Relaxed crystal structures

Al4B9 (R-3m), relaxed in r2SCAN:
{"group": "R-3m", "cell": {"a": 8.959, "c": 9.652}, "sites": [["Al", "6c", 0, 0, 0.3264], ["Al", "18f", 0.3251, 0, 0], ["B", "18h", 0.1112, 0.8888, 0.1672], ["B", "18h", 0.1108, 0.8892, 0.4984], ["B", "18h", 0.1109, 0.8891, 0.8345]]}

TiAl3B8 (P6/mmm), relaxed in r2SCAN:
{"group": "P6/mmm", "cell": {"a": 2.991, "c": 13.111}, "sites": [["Ti", "1a", 0, 0, 0], ["Al", "2e", 0, 0, 0.249], ["Al", "1b", 0, 0, 0.5], ["B", "4h", "1/3", "2/3", 0.1278], ["B", "4h", "1/3", "2/3", 0.3758]]}

MgAl3B8 (P6/mmm), relaxed in r2SCAN:
{"group": "P6/mmm", "cell": {"a": 3.012, "c": 13.208}, "sites": [["Mg", "1a", 0, 0, 0], ["Al", "2e", 0, 0, 0.2502], ["Al", "1b", 0, 0, 0.5], ["B", "4h", "1/3", "2/3", 0.1347], ["B", "4h", "1/3", "2/3", 0.3772]]}
